Relaxed structures from a DFT study of Ni on Si's site at the 30° Shockley partial in Si (Fd-3m)

They can include metastable forms and reference structures, such as a clean host or a free molecule. Learned potentials proposed many of the starting structures, and made any amorphous part.

The defect in the dipole's cell (NiSi575, charge +2), relaxed in r2SCAN:
576
Lattice="20.5541 -18.8822 0.9265 19.5229 18.8822 -0.7957 0 0 15.3992" pbc="T T T"
Si 11.989 9.037 -0.319
Si 27.57 9.813 -0.266
Si 16.495 5.893 -0.151
Si 25.38 6.673 -0.165
Si 25.36 9.022 -0.182
Si 14.223 9.83 -0.215
Si 14.243 12.206 -0.207
Si 16.549 3.535 -0.08
Si 23.225 3.531 -0.058
Si 23.17 5.885 -0.118
Si 18.721 6.67 -0.121
Si 18.702 9.028 -0.142
Si 20.926 9.808 -0.137
Si 20.936 12.166 -0.113
Si 16.49 12.964 -0.132
Si 23.156 12.95 -0.139
Si 16.545 15.324 -0.065
Si 23.194 15.308 -0.073
Si 21.017 2.743 -0.037
Si 18.789 16.111 -0.036
Si 12.379 -0.409 0.143
Si 18.922 -0.395 0.088
Si 14.553 0.392 0.073
Si 21.131 0.388 0.071
Si 19.051 -2.751 0.186
Si 12.423 -2.778 0.267
Si 25.759 -2.743 0.272
Si 28.09 -6.653 0.412
Si 10.288 -6.037 0.434
Si 10.283 -3.728 0.434
Si 30.321 -5.829 0.511
Si 30.331 -3.436 0.46
Si 8.049 -6.734 0.552
Si 5.878 -2.772 0.664
Si 32.595 -2.702 0.814
Si 5.956 -0.391 0.838
Si 3.79 0.414 0.929
Si 39.514 -0.4 1.035
Si 37.307 0.401 1.07
Si 32.787 -0.356 1.228
Si 4.065 2.768 1.159
Si 6.332 3.535 1.239
Si 6.377 5.9 1.32
Si 33.103 3.607 1.43
Si 33.129 5.943 1.483
Si 8.626 6.653 1.521
Si 28.7 6.704 1.617
Si 28.688 9.044 1.633
Si 10.873 9.846 1.581
Si 9.186 -0.623 1.714
Si 10.948 2.698 1.681
Si 30.896 2.87 1.67
Si 13.132 5.885 1.681
Si 15.35 9.042 1.724
Si 13.172 3.521 1.765
Si 26.533 3.557 1.822
Si 19.839 5.885 1.814
Si 26.497 5.906 1.756
Si 15.362 6.677 1.755
Si 22.057 6.665 1.807
Si 22.034 9.02 1.787
Si 17.584 9.815 1.776
Si 24.251 9.801 1.751
Si 17.6 12.176 1.797
Si 24.252 12.151 1.771
Si 19.831 12.956 1.816
Si 17.677 2.748 1.869
Si 24.339 2.749 1.875
Si 19.896 3.528 1.878
Si 19.883 15.315 1.885
Si 22.109 16.11 1.87
Si 15.6 -0.397 2.047
Si 22.262 -0.398 2.003
Si 28.811 -0.378 2.001
Si 11.246 0.371 2.04
Si 17.809 0.393 2.012
Si 24.461 0.396 1.984
Si 17.953 -16.119 2.086
Si 20.18 -15.322 2.068
Si 20.179 -3.533 2.121
Si 15.727 -2.753 2.132
Si 22.398 -2.752 2.131
Si 20.236 -12.963 2.151
Si 15.818 -12.161 2.204
Si 22.466 -12.179 2.168
Si 15.821 -9.811 2.232
Si 22.486 -9.817 2.201
Si 18.037 -9.028 2.195
Si 24.718 -9.039 2.249
Si 18.016 -6.672 2.184
Si 24.708 -6.676 2.23
Si 13.571 -5.909 2.244
Si 20.234 -5.89 2.176
Si 13.527 -3.553 2.194
Si 26.901 -3.527 2.235
Si 11.387 -9.073 2.348
Si 26.939 -5.889 2.31
Si 9.17 -2.882 2.325
Si 29.124 -2.705 2.319
Si 30.878 0.611 2.274
Si 29.2 -9.846 2.405
Si 11.375 -6.733 2.37
Si 31.448 -6.653 2.465
Si 6.943 -5.96 2.495
Si 6.961 -3.619 2.541
Si 33.695 -5.898 2.647
Si 33.745 -3.535 2.717
Si 7.255 0.369 2.692
Si 36.01 -2.77 2.799
Si 2.71 -0.402 2.838
Si 0.514 0.402 2.881
Si 36.279 -0.415 3.007
Si 34.113 0.39 3.074
Si 7.476 2.709 3.149
Si 34.197 2.765 3.3
Si 32.026 6.716 3.426
Si 9.746 3.437 3.537
Si 9.75 5.829 3.479
Si 11.989 9.035 3.533
Si 29.791 3.716 3.561
Si 29.787 6.022 3.557
Si 11.985 6.654 3.58
Si 14.227 9.815 3.642
Si 27.583 9.806 3.587
Si 14.315 2.741 3.733
Si 27.651 2.772 3.739
Si 16.488 5.893 3.7
Si 23.178 5.887 3.733
Si 18.717 6.669 3.73
Si 25.389 6.681 3.687
Si 18.7 9.029 3.706
Si 25.365 9.03 3.67
Si 20.926 9.81 3.713
Si 14.251 12.183 3.658
Si 20.94 12.17 3.734
Si 16.492 12.955 3.726
Si 23.163 12.954 3.709
Si 21.022 2.746 3.815
Si 16.541 3.532 3.772
Si 23.231 3.532 3.796
Si 16.551 15.315 3.8
Si 23.213 15.313 3.772
Si 18.789 16.107 3.823
Si 18.955 -0.392 3.935
Si 25.526 -0.397 3.947
Si 21.161 0.391 3.926
Si 27.697 0.407 3.897
Si 21.273 -16.114 3.988
Si 16.879 -15.314 4.035
Si 23.514 -15.32 4.014
Si 19.059 -2.748 4.036
Si 12.228 -0.426 4.049
Si 14.443 0.389 3.955
Si 16.917 -12.958 4.112
Si 23.575 -12.96 4.096
Si 19.136 -12.172 4.084
Si 19.146 -9.813 4.118
Si 21.37 -9.032 4.123
Si 21.352 -6.673 4.11
Si 16.904 -5.891 4.11
Si 23.578 -5.896 4.14
Si 16.849 -3.537 4.058
Si 23.527 -3.538 4.078
Si 12.416 -2.773 4.124
Si 25.747 -2.745 4.123
Si 25.817 -12.184 4.162
Si 12.508 -9.835 4.248
Si 25.843 -9.816 4.187
Si 14.714 -9.03 4.166
Si 14.693 -6.68 4.159
Si 28.083 -9.037 4.304
Si 28.092 -6.657 4.258
Si 10.246 -5.917 4.291
Si 10.224 -3.555 4.298
Si 30.344 -3.451 4.297
Si 8.046 -6.729 4.405
Si 30.33 -5.838 4.354
Si 5.918 -2.794 4.507
Si 32.632 -2.735 4.638
Si 6.13 -0.429 4.627
Si 3.919 0.394 4.731
Si 30.94 0.606 4.729
Si 39.504 -0.406 4.93
Si 33 -0.406 4.977
Si 37.315 0.399 4.984
Si 4.082 2.758 4.998
Si 6.344 3.523 5.073
Si 33.136 3.612 5.246
Si 6.384 5.892 5.162
Si 33.142 5.949 5.325
Si 30.938 2.857 5.383
Si 8.629 6.65 5.366
Si 10.872 9.846 5.432
Si 10.92 2.684 5.547
Si 13.122 5.875 5.536
Si 28.699 6.719 5.52
Si 28.688 9.055 5.511
Si 13.155 3.506 5.62
Si 26.5 5.902 5.609
Si 15.356 6.667 5.611
Si 15.349 9.033 5.582
Si 22.033 9.021 5.637
Si 17.584 9.808 5.628
Si 24.25 9.802 5.602
Si 24.247 12.15 5.627
Si 29.003 -0.353 5.738
Si 24.347 2.746 5.729
Si 17.68 2.751 5.717
Si 19.897 3.53 5.727
Si 26.546 3.549 5.662
Si 19.84 5.887 5.663
Si 22.059 6.666 5.656
Si 17.605 12.168 5.65
Si 19.835 12.954 5.666
Si 19.894 15.313 5.735
Si 22.121 16.11 5.714
Si 17.832 0.396 5.841
Si 17.958 -16.115 5.945
Si 20.182 -15.316 5.926
Si 15.633 -0.397 5.856
Si 22.26 -0.397 5.881
Si 24.462 0.393 5.872
Si 20.238 -12.957 6.004
Si 15.827 -12.154 6.05
Si 22.467 -12.171 6.021
Si 18.04 -9.024 6.048
Si 18.016 -6.669 6.039
Si 20.234 -5.889 6.029
Si 13.534 -3.554 6.044
Si 20.178 -3.532 5.975
Si 15.733 -2.752 5.976
Si 22.397 -2.752 5.985
Si 11.09 0.352 5.988
Si 15.825 -9.805 6.083
Si 22.489 -9.81 6.052
Si 24.722 -9.031 6.1
Si 24.718 -6.666 6.079
Si 13.577 -5.908 6.088
Si 26.923 -3.509 6.077
Si 29.159 -2.688 6.149
Si 11.389 -9.068 6.177
Si 11.378 -6.731 6.173
Si 26.952 -5.877 6.155
Si 29.2 -9.85 6.254
Si 31.444 -6.653 6.319
Si 9.144 -2.874 6.303
Si 6.938 -5.967 6.356
Si 6.944 -3.627 6.424
Si 33.693 -5.905 6.502
Si 33.741 -3.543 6.572
Si 2.78 -0.402 6.645
Si 7.089 0.398 6.643
Si 35.999 -2.768 6.655
Si 0.586 0.402 6.705
Si 36.192 -0.405 6.892
Si 9.14 -0.62 6.955
Si 34.002 0.425 6.958
Si 7.446 2.727 7.019
Si 34.17 2.784 7.153
Si 9.742 5.835 7.334
Si 32.034 6.715 7.273
Si 9.73 3.447 7.394
Si 29.866 3.538 7.388
Si 29.838 5.896 7.397
Si 11.98 6.656 7.432
Si 11.987 9.038 7.385
Si 27.574 9.805 7.45
Si 25.383 6.674 7.535
Si 25.36 9.022 7.519
Si 14.226 9.82 7.497
Si 14.249 12.19 7.515
Si 14.327 2.74 7.579
Si 27.671 2.767 7.578
Si 16.547 3.536 7.622
Si 23.228 3.528 7.644
Si 16.494 5.894 7.551
Si 23.173 5.883 7.585
Si 18.72 6.67 7.58
Si 18.701 9.029 7.559
Si 20.925 9.809 7.564
Si 20.935 12.168 7.589
Si 16.494 12.955 7.574
Si 23.155 12.952 7.563
Si 16.556 15.314 7.647
Si 23.193 15.309 7.63
Si 27.896 0.427 7.695
Si 21.019 2.743 7.665
Si 18.798 16.109 7.67
Si 21.289 -16.113 7.835
Si 12.376 -0.41 7.844
Si 18.927 -0.393 7.798
Si 25.673 -0.39 7.771
Si 14.549 0.392 7.775
Si 21.14 0.389 7.789
Si 16.868 -15.316 7.888
Si 23.527 -15.321 7.856
Si 23.582 -12.96 7.942
Si 19.134 -12.171 7.937
Si 16.843 -3.534 7.911
Si 23.54 -3.529 7.925
Si 19.054 -2.748 7.889
Si 16.914 -12.957 7.963
Si 25.824 -12.189 8.007
Si 19.149 -9.812 7.969
Si 25.846 -9.819 8.035
Si 14.709 -9.033 8.018
Si 21.373 -9.029 7.974
Si 14.684 -6.682 8.012
Si 21.36 -6.669 7.96
Si 16.896 -5.89 7.963
Si 23.587 -5.889 7.989
Si 12.422 -2.778 7.968
Si 25.769 -2.743 7.968
Si 12.495 -9.821 8.097
Si 28.091 -6.655 8.108
Si 10.288 -6.037 8.137
Si 10.282 -3.728 8.136
Si 28.084 -9.036 8.153
Si 30.324 -5.828 8.207
Si 30.334 -3.436 8.15
Si 8.051 -6.74 8.261
Si 5.877 -2.772 8.365
Si 32.618 -2.734 8.487
Si 5.953 -0.39 8.54
Si 3.786 0.414 8.632
Si 39.558 -0.406 8.751
Si 37.367 0.397 8.797
Si 32.921 -0.406 8.864
Si 4.064 2.768 8.86
Si 6.331 3.535 8.94
Si 6.377 5.901 9.021
Si 33.128 3.609 9.121
Si 33.14 5.945 9.177
Si 8.625 6.655 9.221
Si 30.938 2.831 9.342
Si 28.72 6.669 9.342
Si 10.872 9.854 9.283
Si 9.184 -0.622 9.413
Si 10.947 2.698 9.381
Si 13.131 5.885 9.382
Si 26.505 5.897 9.448
Si 15.35 9.039 9.434
Si 28.698 9.02 9.351
Si 13.17 3.521 9.466
Si 26.547 3.548 9.499
Si 19.838 5.885 9.514
Si 15.361 6.675 9.46
Si 22.057 6.665 9.506
Si 22.034 9.02 9.487
Si 17.583 9.814 9.48
Si 24.251 9.8 9.452
Si 17.601 12.175 9.505
Si 24.252 12.15 9.472
Si 19.831 12.956 9.52
Si 17.677 2.748 9.569
Si 24.354 2.743 9.569
Si 19.896 3.528 9.578
Si 19.885 15.315 9.593
Si 22.11 16.11 9.574
Si 15.596 -0.398 9.747
Si 22.309 -0.394 9.708
Si 28.945 -0.355 9.708
Si 11.243 0.371 9.739
Si 17.804 0.393 9.713
Si 24.532 0.393 9.689
Si 17.963 -16.117 9.791
Si 20.186 -15.319 9.772
Si 20.187 -3.529 9.822
Si 15.725 -2.754 9.833
Si 22.408 -2.749 9.832
Si 20.24 -12.96 9.854
Si 15.826 -12.158 9.904
Si 22.469 -12.175 9.869
Si 15.825 -9.808 9.933
Si 22.489 -9.813 9.902
Si 18.041 -9.024 9.896
Si 24.722 -9.034 9.949
Si 18.02 -6.669 9.885
Si 24.715 -6.67 9.929
Si 13.57 -5.91 9.946
Si 20.239 -5.886 9.877
Si 13.526 -3.555 9.895
Si 26.916 -3.519 9.929
Si 31.07 0.571 9.898
Si 26.947 -5.883 10.007
Si 9.169 -2.882 10.026
Si 29.142 -2.698 10.018
Si 29.199 -9.843 10.107
Si 11.388 -9.075 10.053
Si 11.374 -6.735 10.073
Si 31.443 -6.643 10.171
Si 6.942 -5.959 10.198
Si 6.961 -3.619 10.242
Si 33.689 -5.882 10.358
Si 33.728 -3.51 10.427
Si 7.254 0.37 10.391
Si 36.007 -2.77 10.501
Si 2.715 -0.402 10.55
Si 0.522 0.402 10.602
Si 36.309 -0.423 10.718
Si 34.143 0.373 10.756
Si 7.476 2.71 10.849
Si 34.196 2.745 10.994
Si 32.027 6.694 11.126
Si 9.746 3.438 11.237
Si 9.75 5.83 11.179
Si 11.987 9.038 11.233
Si 29.83 3.591 11.285
Si 29.815 5.935 11.281
Si 11.984 6.656 11.28
Si 14.224 9.825 11.346
Si 27.584 9.8 11.287
Si 14.314 2.74 11.432
Si 27.642 2.783 11.427
Si 16.489 5.89 11.401
Si 23.18 5.884 11.429
Si 18.716 6.668 11.43
Si 25.392 6.672 11.381
Si 18.701 9.028 11.407
Si 25.366 9.023 11.367
Si 20.926 9.809 11.412
Si 14.243 12.197 11.364
Si 20.941 12.169 11.436
Si 16.487 12.961 11.43
Si 23.164 12.953 11.41
Si 21.026 2.744 11.511
Si 16.54 3.53 11.472
Si 23.236 3.528 11.489
Si 16.54 15.321 11.506
Si 23.215 15.312 11.474
Si 18.781 16.109 11.527
Si 18.959 -0.394 11.628
Si 21.167 0.39 11.613
Si 27.833 0.447 11.625
Si 21.275 -16.113 11.693
Si 16.874 -15.317 11.737
Si 23.516 -15.319 11.717
Si 19.059 -2.75 11.735
Si 12.225 -0.427 11.748
Si 25.628 -0.391 11.659
Si 14.439 0.389 11.654
Si 16.915 -12.963 11.814
Si 23.577 -12.958 11.798
Si 19.135 -12.172 11.787
Si 19.147 -9.813 11.819
Si 21.372 -9.028 11.824
Si 21.358 -6.669 11.811
Si 16.902 -5.896 11.81
Si 23.587 -5.887 11.84
Si 16.849 -3.54 11.758
Si 23.542 -3.528 11.778
Si 12.415 -2.774 11.824
Si 25.772 -2.739 11.824
Si 25.818 -12.182 11.863
Si 12.505 -9.851 11.949
Si 25.844 -9.814 11.888
Si 14.71 -9.041 11.867
Si 14.691 -6.688 11.86
Si 28.081 -9.034 12.006
Si 28.088 -6.654 11.96
Si 10.245 -5.918 11.992
Si 10.224 -3.556 11.998
Si 30.325 -3.442 12.005
Si 8.046 -6.732 12.106
Si 30.318 -5.831 12.063
Si 5.918 -2.79 12.207
Ni 30.652 0.548 12.2
Si 32.563 -2.642 12.307
Si 6.133 -0.427 12.329
Si 3.923 0.395 12.437
Si 32.722 -0.224 12.525
Si 39.487 -0.406 12.646
Si 37.291 0.402 12.704
Si 4.084 2.759 12.7
Si 6.346 3.525 12.773
Si 33.057 3.508 12.947
Si 6.385 5.894 12.862
Si 33.099 5.878 13.025
Si 30.875 2.589 13.145
Si 8.63 6.653 13.066
Si 10.873 9.851 13.132
Si 10.921 2.684 13.246
Si 13.123 5.875 13.235
Si 28.704 6.695 13.211
Si 28.691 9.038 13.204
Si 13.156 3.506 13.319
Si 26.497 5.898 13.307
Si 15.356 6.667 13.309
Si 15.349 9.033 13.279
Si 22.034 9.019 13.334
Si 17.583 9.809 13.327
Si 24.25 9.798 13.299
Si 24.248 12.147 13.324
Si 17.604 12.171 13.349
Si 17.682 2.748 13.414
Si 24.345 2.747 13.426
Si 19.899 3.529 13.423
Si 26.542 3.548 13.364
Si 19.841 5.885 13.36
Si 22.059 6.664 13.351
Si 19.835 12.954 13.365
Si 19.892 15.314 13.434
Si 22.12 16.11 13.413
Si 17.831 0.394 13.532
Si 24.468 0.393 13.547
Si 17.951 -16.114 13.649
Si 20.178 -15.315 13.628
Si 15.632 -0.398 13.552
Si 22.264 -0.4 13.562
Si 29.069 -0.214 13.6
Si 20.238 -12.956 13.706
Si 22.468 -12.166 13.722
Si 18.026 -9.042 13.747
Si 18.009 -6.683 13.738
Si 20.229 -5.896 13.728
Si 13.533 -3.557 13.742
Si 20.176 -3.537 13.672
Si 15.731 -2.754 13.674
Si 22.396 -2.755 13.681
Si 11.092 0.352 13.688
Si 15.795 -12.198 13.751
Si 15.806 -9.837 13.783
Si 22.493 -9.803 13.752
Si 24.729 -9.019 13.801
Si 24.728 -6.649 13.78
Si 13.575 -5.912 13.787
Si 26.948 -3.467 13.785
Si 11.387 -9.076 13.875
Si 11.378 -6.737 13.872
Si 26.968 -5.85 13.86
Si 29.197 -2.614 13.87
Si 29.2 -9.846 13.954
Si 31.438 -6.647 14.019
Si 9.145 -2.872 14.002
Si 6.936 -5.962 14.05
Si 6.944 -3.623 14.121
Si 33.672 -5.853 14.189
Si 33.698 -3.465 14.255
Si 35.97 -2.748 14.35
Si 2.776 -0.403 14.347
Si 7.094 0.399 14.343
Si 0.58 0.402 14.409
Si 36.06 -0.379 14.568
Si 33.81 0.442 14.622
Si 9.144 -0.619 14.656
Si 7.449 2.729 14.719
Si 34.142 2.776 14.865
Si 9.744 5.836 15.032
Si 32.02 6.694 14.97
Si 9.732 3.447 15.093
Si 29.845 3.504 15.088
Si 29.825 5.876 15.093
Si 11.982 6.656 15.13
Si 14.328 2.74 15.277
Si 27.639 2.778 15.302
Si 27.783 0.433 15.433
Si 21.288 -16.113 15.534
Si 25.593 -0.396 15.479
Si 16.847 -15.323 15.588
Si 23.527 -15.32 15.555
Si 23.582 -12.959 15.641
Si 19.125 -12.177 15.635
Si 16.841 -3.538 15.608
Si 23.533 -3.534 15.624
Si 16.902 -12.967 15.664
Si 25.824 -12.188 15.706
Si 19.144 -9.818 15.668
Si 25.846 -9.818 15.734
Si 14.703 -9.044 15.716
Si 21.368 -9.033 15.673
Si 14.681 -6.69 15.71
Si 21.355 -6.674 15.658
Si 16.892 -5.895 15.66
Si 23.582 -5.892 15.689
Si 12.49 -9.836 15.794
Si 28.084 -9.035 15.852
